Relaxed surfaces of Tb2W2Si2C (C2/m)

Miller indices refer to the conventional cell with roughly a = 11.1 Å, b = 3.8 Å, c = 7.1 Å, beta = 125.2°. A slab's termination, or an adsorbate's site, needn't be the most stable one. Unless it was free, the lattice is the bulk crystal's, which may come from another functional.

A (001) slab (2 C, 4 Si, 4 Tb and 4 W atoms), relaxed in RPBE:
14
Lattice="3.8892 0 0 -1.9446 5.5636 0 0 0 25.1806" pbc="T T F"
Si 1.945 2.776 7.644
Tb 0 5.134 7.906
W 0 1.995 9.164
C 0 0.007 9.608
W 1.945 3.62 10.166
Tb 1.945 0.414 11.395
Si 0 2.867 11.638
Si 0 1.283 13.542
Tb 1.945 3.736 13.786
W 1.945 0.53 15.015
C 0 4.143 15.573
W 0 2.155 16.016
Tb 1.945 4.58 17.275
Si 1.945 1.374 17.537

A (001) slab with H added as an adsorbate (4 C, 1 H, 8 Si, 8 Tb and 8 W atoms), relaxed in RPBE with the first 18 atoms held:
29
Lattice="1.9446 5.5636 0 -7.7784 0 0 0 0 25.1806" pbc="T T F"
Si -5.834 2.776 6.394
Si -1.945 2.776 6.394
Tb -3.889 5.134 6.656
Tb 0 5.134 6.656
W -3.889 1.995 7.914
W 0 1.995 7.914
C -3.889 0.007 8.358
C 0 0.007 8.358
W -5.834 3.62 8.916
W -1.945 3.62 8.916
Tb -5.834 0.414 10.145
Tb -1.945 0.414 10.145
Si -3.889 2.867 10.388
Si 0 2.867 10.388
Si -3.889 1.283 12.292
Si 0 1.283 12.292
Tb -5.834 3.736 12.536
Tb -1.945 3.736 12.536
W -5.84 0.527 13.765
W -1.938 0.548 13.784
C -3.909 4.138 14.326
C 0.019 4.159 14.342
W -3.94 2.147 14.765
W 0.048 2.159 14.768
Tb -5.813 4.579 16.005
Tb -1.962 4.586 15.986
Si -1.947 1.512 16.201
Si -5.835 1.324 16.339
H -1.947 0.188 17.191

A (001) slab with H added as an adsorbate (4 C, 1 H, 8 Si, 8 Tb and 8 W atoms), relaxed in RPBE with the first 18 atoms held:
29
Lattice="1.9446 5.5636 0 -7.7784 0 0 0 0 25.1806" pbc="T T F"
Si -5.834 2.776 6.394
Si -1.945 2.776 6.394
Tb -3.889 5.134 6.656
Tb 0 5.134 6.656
W -3.889 1.995 7.914
W 0 1.995 7.914
C -3.889 0.007 8.358
C 0 0.007 8.358
W -5.834 3.62 8.916
W -1.945 3.62 8.916
Tb -5.834 0.414 10.145
Tb -1.945 0.414 10.145
Si -3.889 2.867 10.388
Si 0 2.867 10.388
Si -3.889 1.283 12.292
Si 0 1.283 12.292
Tb -5.834 3.736 12.536
Tb -1.945 3.736 12.536
W -5.859 0.521 13.755
W -1.923 0.549 13.752
C 0.014 4.169 14.169
C -3.911 4.136 14.315
W -3.935 2.152 14.768
W 0.032 2.229 14.837
Tb -5.863 4.539 16.013
Tb -1.92 4.501 15.991
Si -1.992 1.333 16.23
Si -5.793 1.254 16.292
H 0.021 3.192 16.455

A (001) slab with N added as an adsorbate (4 C, 1 N, 8 Si, 8 Tb and 8 W atoms), relaxed in RPBE with the first 18 atoms held:
29
Lattice="1.9446 5.5636 0 -7.7784 0 0 0 0 25.1806" pbc="T T F"
Si -5.834 2.776 6.394
Si -1.945 2.776 6.394
Tb -3.889 5.134 6.656
Tb 0 5.134 6.656
W -3.889 1.995 7.914
W 0 1.995 7.914
C -3.889 0.007 8.358
C 0 0.007 8.358
W -5.834 3.62 8.916
W -1.945 3.62 8.916
Tb -5.834 0.414 10.145
Tb -1.945 0.414 10.145
Si -3.889 2.867 10.388
Si 0 2.867 10.388
Si -3.889 1.283 12.292
Si 0 1.283 12.292
Tb -5.834 3.736 12.536
Tb -1.945 3.736 12.536
W -5.832 0.533 13.777
W -1.947 0.566 13.764
C -3.883 4.155 14.279
C -0.006 4.162 14.28
W -3.883 2.175 14.739
W -0.006 2.17 14.732
Tb -5.977 4.642 16.19
Tb -1.803 4.663 16.21
Si -5.834 1.412 16.27
Si -1.949 1.465 16.294
N 0.007 5.539 17.202
